Relaxed structures from a DFT study of the gas-phase ligand exchange MoO2F2 + SiH3N(CH3)2 → MoO2(N(CH3)2)F + SiH3F

They can include metastable forms and fragments. Learned potentials proposed many of the starting structures.

A free molecule (2 C, 1 F, 6 H, 1 Mo, 1 N and 2 O atoms, singlet), relaxed in ωB97X-D3(BJ):
13
pbc="F F F"
Mo 1.098 0.952 1.016
C -0.218 0.15 -1.507
H -1.257 0.407 -1.773
H 0.441 0.963 -1.841
H 0.064 -0.773 -2.044
N -0.101 -0.047 -0.066
C -0.896 -1.155 0.451
H -0.623 -2.094 -0.061
H -0.727 -1.282 1.528
H -1.97 -0.963 0.283
F 0.195 2.438 1.693
O 2.38 1.44 0.054
O 1.613 -0.037 2.267

The reactants' complex (2 C, 2 F, 9 H, 1 Mo, 1 N, 2 O and 1 Si atoms, singlet), relaxed in ωB97X-D3(BJ):
18
pbc="F F F"
Mo -0.673 0.948 1.617
F -1.802 1.918 2.734
F -2.044 1.049 0.289
O 0.703 1.891 1.526
O -0.341 -0.427 2.509
C -0.575 -1.503 -0.269
H -0.365 -2.111 0.623
H -1.656 -1.32 -0.334
H -0.248 -2.055 -1.167
N 0.144 -0.211 -0.158
C 1.592 -0.461 0.043
H 1.986 -1.104 -0.76
H 2.134 0.494 0.047
H 1.744 -0.951 1.015
Si -0.129 0.786 -1.635
H -1.44 0.462 -2.224
H 0.945 0.384 -2.58
H 0.025 2.21 -1.277
